Relaxed structures from a DFT study of an As vacancy near the interface of Al2O3 on cation-terminated In0.5Ga0.5As(001)

They can include metastable forms and reference structures, such as a clean host or a free molecule. Learned potentials proposed many of the starting structures, and made any amorphous part.

A periodic cell (Al116As95Ga56H4In56O196, charge +2, net moment 1 μB), relaxed in HSE06:
523
Lattice="11.849 11.7451 0 -11.849 11.7451 0 0.4268 0.5867 31.418" pbc="T T T"
In -5.292 5.647 0.006
In -11.375 11.849 0.043
In 0.544 12 0.003
Ga -2.754 3.144 0.093
O 7.888 10.595 0.15
O -3.993 10.726 0.153
In -0.482 6.669 0.291
In -0.428 18.433 0.271
In -5.807 11.855 0.397
Ga 3.061 15.005 0.398
In 6.143 11.837 0.452
Ga 2.382 3.553 0.626
Ga -8.928 9.153 0.824
Ga -2.927 9.344 0.839
Ga 2.918 9.203 0.92
Ga 8.982 9.28 0.856
H -5.459 13.466 1.086
As 4.409 4.723 1.444
As -1.541 16.43 1.619
As 4.553 16.534 1.637
As -1.596 4.731 1.67
As -4.287 7.476 1.742
As 7.684 13.54 1.672
As 1.531 7.475 1.828
As 1.771 13.419 1.823
As -4.292 19.184 1.762
As 1.567 19.199 1.822
As -1.269 10.789 1.861
As 10.585 10.759 1.893
As -10.218 13.36 1.881
As -7.409 10.589 2.001
As 4.472 10.638 2.03
In -5.822 14.841 2.905
In 0.107 14.923 3.086
In -0.016 3.213 3.189
Ga 3.066 6.056 3.182
Ga 9.036 12.078 3.232
In 6.023 14.991 3.153
Ga 3.12 17.818 3.227
Ga -2.947 6.086 3.277
In -5.854 8.915 3.266
In 6.015 8.946 3.294
In 0.08 9.094 3.332
Ga -2.949 17.787 3.261
In 0.116 20.837 3.324
Ga -8.783 12.047 3.435
Ga 3.033 12.071 3.428
Ga -2.49 11.727 3.663
As 1.691 4.599 4.641
As 7.657 10.505 4.633
As -4.304 16.283 4.641
As 1.698 16.351 4.638
As -4.274 4.63 4.746
As 4.36 7.539 4.706
As -1.532 7.566 4.714
As -4.249 10.436 4.74
As 4.495 13.532 4.735
As -7.346 13.556 4.689
As -1.52 19.291 4.668
As -1.546 1.798 4.754
As -7.493 7.583 4.762
As -10.149 10.527 4.806
As 1.704 10.513 4.799
As -1.47 13.603 4.764
In 0.119 6.107 6.139
In 6.017 6.074 6.132
Ga 8.981 9.043 6.149
In 6.061 11.967 6.144
In 0.122 17.855 6.127
In 0.066 0.287 6.187
Ga -2.896 3.217 6.244
Ga 3.065 3.189 6.174
In -5.855 6.117 6.197
Ga -2.869 9 6.24
Ga 3.054 9.038 6.234
In -5.819 12.018 6.166
In 0.112 12.028 6.221
Ga 3.071 14.948 6.18
Ga -2.92 14.968 6.233
Ga -8.8 9.073 6.261
As 1.692 1.732 7.641
As 4.417 4.657 7.634
As 7.594 7.584 7.601
As -1.509 10.534 7.638
As 4.45 10.527 7.633
As 10.329 10.525 7.619
As -1.493 16.424 7.629
As -1.482 4.672 7.65
As -4.263 7.575 7.681
As 1.676 7.57 7.654
As -7.403 10.552 7.657
As 7.606 13.444 7.661
As -4.236 13.452 7.67
As 1.711 13.491 7.662
As 4.405 16.407 7.662
As 1.667 19.325 7.655
In 0.094 3.188 9.127
Ga -2.854 6.125 9.124
Ga 3.06 6.117 9.113
In 6.019 9.047 9.111
In -5.842 9.073 9.145
In 0.076 9.056 9.11
Ga -8.795 12.01 9.117
Ga -2.861 11.986 9.137
Ga 3.072 11.993 9.11
Ga 8.983 11.982 9.123
In -5.84 14.944 9.119
In 0.082 14.943 9.121
In 6.011 14.932 9.117
Ga -2.865 17.892 9.089
Ga 3.046 17.872 9.122
In 0.062 20.809 9.104
As -4.23 4.667 10.57
As 1.674 4.686 10.575
As -1.496 7.583 10.593
As 4.432 7.566 10.577
As -10.19 10.539 10.554
As -4.23 10.524 10.595
As 1.669 10.536 10.553
As 7.614 10.511 10.577
As -7.434 13.482 10.58
As -1.493 13.46 10.591
As 4.418 13.472 10.579
As 10.354 13.451 10.586
As -4.227 16.429 10.557
As 1.663 16.434 10.577
As -1.507 19.33 10.582
As 4.422 19.317 10.587
Ga -2.853 3.213 12.031
Ga 3.039 3.223 12.021
Ga 3.015 9.031 11.986
Ga 8.964 9.031 12.049
In -5.798 12.044 12.038
In 6.057 12.031 12.031
Ga -2.857 14.971 12.026
Ga 3.036 14.963 12.013
Ga 3.006 20.784 11.99
In -5.796 6.136 12.079
In 0.104 6.137 12.094
In 6.053 6.136 12.081
Ga -2.879 9.031 12.055
In 0.099 11.989 12.078
In 11.942 11.991 12.082
In 0.093 17.889 12.091
As -7.449 10.51 13.367
As 4.405 10.505 13.365
As 1.655 1.809 13.494
As -1.482 4.643 13.546
As 4.424 4.657 13.496
As -1.524 10.488 13.504
As 10.319 10.487 13.504
As -4.221 13.55 13.496
As 7.628 13.539 13.496
As 1.659 13.551 13.491
As -1.484 16.392 13.546
As 4.422 16.398 13.489
As -4.196 7.575 13.585
As 1.672 7.637 13.558
As -4.196 19.32 13.587
As 1.666 19.384 13.558
Ga -8.77 12.016 14.772
Ga 3.083 12.012 14.768
In -5.859 9.138 14.891
In 5.989 9.134 14.895
Ga -2.857 12.034 14.901
Ga 8.993 12.032 14.906
Ga 3.062 17.863 14.943
Ga 3.061 6.118 14.951
In -5.87 14.943 15.008
In 5.979 14.94 15.001
In 0.087 3.223 15.098
Ga -2.82 6.062 15.078
In -0.033 8.996 15.062
In 0.089 14.967 15.091
Ga -2.823 17.807 15.079
In -0.035 20.745 15.062
As -10.252 10.708 16.222
As 1.603 10.702 16.218
As -4.4 10.766 16.308
As 7.45 10.761 16.311
As -7.33 13.228 16.339
As 4.521 13.225 16.336
As 4.506 7.569 16.386
As 4.507 19.314 16.379
As 1.761 4.706 16.495
As -1.474 13.349 16.483
As 10.373 13.347 16.491
As -4.204 16.288 16.532
As 7.643 16.288 16.527
As 1.767 16.448 16.486
As -1.452 7.445 16.68
As -1.454 19.191 16.676
Ga 2.902 9.056 17.419
Ga 2.904 20.802 17.409
Ga -3.091 9.111 17.494
Ga 8.761 9.111 17.498
Ga -8.771 14.66 17.638
Ga 3.083 14.66 17.635
In -5.428 6.449 17.796
In -5.429 18.193 17.797
In 0.422 0.513 18.012
In 0.425 12.256 17.996
Ga -2.971 14.571 18.005
Ga 8.871 14.574 18.005
O 1.533 8.007 18.166
O 1.536 19.749 18.154
In 0.498 6.198 18.309
In -5.752 12.146 18.284
In 6.097 12.141 18.28
In 0.495 17.943 18.285
O -4.467 8.164 18.39
O 7.386 8.161 18.392
O 1.627 2.136 18.593
O 1.631 13.875 18.584
O -3.992 13.244 18.924
O 7.848 13.25 18.93
O 4.352 15.09 18.949
H -2.209 3.714 19.028
O -7.508 15.091 18.952
H -2.198 15.457 19.023
O -9.011 10.022 19.084
O 2.835 10.026 19.092
O -3.083 10.16 19.114
O 8.766 10.161 19.119
O 3.382 6.032 19.522
O 3.396 17.78 19.517
Al 1.372 8.994 19.597
O -7.49 12.46 19.596
O 4.369 12.457 19.602
Al 1.377 20.733 19.587
O -6.097 10.271 19.668
O 5.749 10.263 19.671
O 0.74 16.379 19.747
O 0.74 4.64 19.773
Al 4.588 4.85 19.795
Al -4.612 9.305 19.753
O -0.323 9.349 19.847
Al 7.236 9.302 19.752
Al 4.599 16.596 19.792
O -5.772 17.587 19.786
O 6.092 17.581 19.789
O -0.315 21.101 19.843
O -0.18 11.771 19.914
O 11.661 11.78 19.93
Al 1.177 2.975 20.076
Al -1.64 10.642 20.115
Al 10.212 10.646 20.12
Al -7.787 10.802 20.135
Al 4.064 10.798 20.141
Al 1.177 14.715 20.065
O -0.037 6.972 20.471
O -0.027 18.721 20.458
Al -7.447 14.006 20.574
Al 4.402 14.01 20.568
Al -3.802 13.233 20.742
Al 8.043 13.24 20.746
O -0.355 2.513 20.825
O -0.347 14.249 20.829
O -5.545 13.963 20.891
O 6.304 13.977 20.91
O 2.3 20.078 20.945
Al 3.12 6.828 21
O 2.294 8.337 20.955
Al 3.126 18.57 20.997
O 2.626 2.949 21.095
O -2.24 12.243 21.099
O 9.601 12.248 21.11
O 2.629 14.694 21.077
O -4.629 8.224 21.193
O 7.219 8.218 21.192
Al 0.493 17.272 21.226
Al 0.482 5.531 21.254
Al -0.818 8.351 21.337
Al -0.807 20.098 21.33
Al -5.615 6.723 21.351
Al 6.223 6.721 21.352
O -2.233 9.554 21.409
O -7.066 15.781 21.379
O 4.778 15.789 21.382
O -2.226 21.293 21.407
O -3.244 14.851 21.491
O 8.597 14.86 21.502
Al -0.385 12.576 21.585
Al 11.452 12.593 21.607
O -8.635 10.645 21.786
O 3.217 10.639 21.798
Al -1.523 3.299 21.938
O -4.462 11.953 21.922
O 7.379 11.957 21.922
Al -1.517 15.035 21.941
Al -5.108 15.443 21.893
Al 6.75 15.461 21.913
O 2.148 5.681 22.002
O 4.579 6.939 21.986
O 2.15 17.417 21.988
O 4.585 18.675 21.982
O -0.87 4.925 22.237
O -7.51 12.958 22.168
O 4.336 12.972 22.165
O -0.848 16.663 22.214
O -4.877 17.191 22.339
Al 3.098 4.097 22.437
O -10.579 12.687 22.379
O 1.276 12.689 22.369
Al 3.11 15.841 22.42
O 6.954 17.207 22.371
O -1.931 7.406 22.469
Al -3.327 8.571 22.494
O 0.363 9.051 22.523
Al 2.178 9.267 22.471
O -1.924 19.143 22.457
Al -3.324 20.303 22.479
O 0.373 20.799 22.521
Al 2.191 21.016 22.454
Al -5.828 12.855 22.596
Al 6.019 12.874 22.586
Al -2.822 11.505 22.79
Al 9.015 11.503 22.792
Al -8.95 12.133 22.802
Al 2.903 12.136 22.79
O -0.937 11.454 22.998
O 10.897 11.451 23.011
O -0.817 2.35 23.259
O -0.804 14.121 23.283
O -5.286 14.457 23.343
O 6.552 14.471 23.364
Al -1.563 6.041 23.488
Al -1.525 17.779 23.462
O 1.627 3.767 23.605
O 2.905 8.11 23.629
O 1.654 15.498 23.589
O 2.938 19.872 23.61
O 4.178 4.77 23.701
O -3.261 9.984 23.664
O 8.574 9.969 23.651
O 4.187 16.507 23.713
Al 1.055 2.083 23.772
Al 3.82 6.57 23.784
O -4.213 7.718 23.838
Al -0.026 10.224 23.806
Al 1.05 13.823 23.767
Al 3.875 18.333 23.785
O -4.212 19.428 23.828
Al -0.012 21.978 23.799
O -2.949 12.917 23.939
O 8.877 12.912 23.953
Al -4.498 17.719 24.014
Al -4.593 6.029 24.068
O 1.799 10.324 24.072
O 1.817 22.09 24.051
O -2.842 16.918 24.23
O -2.897 5.216 24.266
O 2.824 13.018 24.346
O -9.026 13.057 24.345
O -5.636 12.23 24.37
O 6.201 12.237 24.354
O -0.067 18.119 24.425
O -0.096 6.368 24.453
Al -4.457 13.532 24.561
Al 7.377 13.537 24.581
Al 1.199 5.126 24.719
Al 1.224 16.876 24.668
O 5.338 18.6 24.721
O 5.271 6.811 24.752
Al -1.504 13.466 24.915
Al 10.34 13.454 24.898
Al 8.207 8.944 25.076
Al -3.649 8.969 25.094
Al 2.401 8.971 25.089
Al 2.43 20.735 25.064
O 0.266 1.488 25.228
O -0.815 9.568 25.236
O 0.28 13.226 25.234
Al 5.064 16.324 25.239
Al -6.782 16.476 25.246
O -5.013 16.566 25.244
O 2.65 17.753 25.203
O -0.803 21.315 25.225
O 2.642 5.956 25.254
O 6.805 16.527 25.25
O 6.379 9.548 25.367
O -5.468 9.58 25.411
O -2.341 19.326 25.548
O -2.372 7.595 25.583
Al -3.303 4.165 25.719
Al -0.453 7.776 25.71
Al -3.26 15.904 25.715
Al -0.42 19.521 25.684
O -1.601 3.383 25.803
Al 6.124 11.233 25.795
O -1.548 15.146 25.84
Al -6.421 8.189 25.901
Al 5.396 8.181 25.868
Al -5.738 11.268 25.854
Al 3.723 13.154 25.855
Al -8.133 13.264 25.86
O -3.954 14.281 26.013
O 4.591 14.744 26.005
O -7.215 14.836 25.988
O 7.854 14.271 26.059
O 1.247 8.314 26.217
O 3.728 8.763 26.215
O 1.267 20.084 26.187
O 3.751 20.542 26.196
O 1.051 4.329 26.307
O -2.058 12.273 26.279
O 9.789 12.266 26.279
O 1.11 16.085 26.262
O 4.62 11.766 26.508
O -7.232 11.888 26.545
O -3.242 9.736 26.695
O 8.614 9.716 26.673
Al -1.552 10.527 26.689
Al 10.316 10.522 26.675
Al 0.761 1.078 26.825
Al 0.742 12.783 26.829
O 4.534 5.41 26.923
Al 2.65 16.981 26.914
O 4.535 17.072 26.875
Al 2.618 5.133 27.012
O -0.693 18.296 27.048
Al -2.455 18.42 27.045
O 0.27 22.949 27.045
Al -0.407 3.701 27.089
O -0.724 6.581 27.073
Al -2.491 6.677 27.078
O -5.256 7.46 27.077
O 6.549 7.548 27.105
O 0.268 11.167 27.062
O 2.427 13.147 27.119
O -9.435 13.271 27.109
Al -0.311 15.423 27.104
O 6.999 12.028 27.17
O -4.874 12.094 27.207
O -3.142 16.833 27.246
O -3.152 5.064 27.276
Al 8.491 13.029 27.351
Al -3.356 13.062 27.36
Al 2.601 8.096 27.585
Al 2.628 19.901 27.567
Al -7.002 15.465 27.743
Al 4.794 15.356 27.769
O -0.246 2.109 27.881
O -0.247 13.823 27.881
O 1.937 18.269 27.946
O 1.921 6.468 27.995
Al -4.205 8.881 28.033
Al 7.633 8.884 28.009
Al 5.584 6.391 28.133
Al 5.609 18.055 28.098
O 3.103 3.852 28.23
O -1.038 9.484 28.221
O 3.025 15.71 28.242
O -1 21.223 28.21
Al 5.526 11.913 28.332
Al -6.417 12.189 28.329
O 4.166 7.611 28.432
O -5.785 9.679 28.427
Al 0.294 17.983 28.436
O -2.979 19.248 28.443
O 4.185 19.301 28.357
Al 0.256 6.243 28.463
O -2.996 7.509 28.489
O 6.039 9.813 28.458
O 4.862 13.736 28.451
O -6.932 13.915 28.535
O 8.825 14.413 28.531
O -3.154 14.454 28.497
O 6.228 16.302 28.472
O -5.611 16.428 28.513
Al 0.37 10.408 28.614
Al 0.389 22.197 28.597
O -0.079 4.524 28.692
O 1.923 9.472 28.72
Al 3.187 13.246 28.73
Al -8.763 13.726 28.732
Al 7.993 15.946 28.716
Al -3.881 15.999 28.676
O 0.216 16.23 28.713
O 1.985 21.311 28.666
O -2.568 12.095 28.817
O 9.272 12.067 28.824
O 3.82 11.631 29.099
O -8.121 11.94 29.122
Al 10.572 13.197 29.206
Al -1.204 13.129 29.254
Al -6.649 8.539 29.403
Al 5.205 8.612 29.438
Al -1.857 20.245 29.433
Al -1.87 8.521 29.468
O 8.435 9.529 29.501
O -3.413 9.566 29.539
Al 1.744 15.568 29.502
O -5.697 7.064 29.748
O -0.431 7.218 29.699
O 6.217 7.181 29.737
Al -8.788 10.502 29.736
O 0.003 11.783 29.723
O -0.433 18.903 29.685
O -0.056 23.563 29.695
Al 2.994 10.33 29.823
Al -3.751 11.235 29.789
Al 8.127 11.188 29.81
O -5.337 12.033 29.797
O 6.578 12.062 29.834
O 1.979 13.832 29.849
O 1.813 2.205 29.983
Al 0.651 3.553 30.007
O -3.542 4.735 30.434
O -3.462 16.536 30.38
O -0.939 2.697 30.561
O -7.665 9.375 30.551
O 4.168 9.298 30.657
O -1.177 14.182 30.686
O 2.117 16.437 30.939
H 4.533 14.731 30.991
O 1.404 4.727 31.085
O -1.419 8.869 31.19
O -9.676 10.8 31.226
Ga -1.995 15.694 31.168
O -1.402 20.568 31.16
O 2.169 10.824 31.281
In -4.848 18.012 31.39
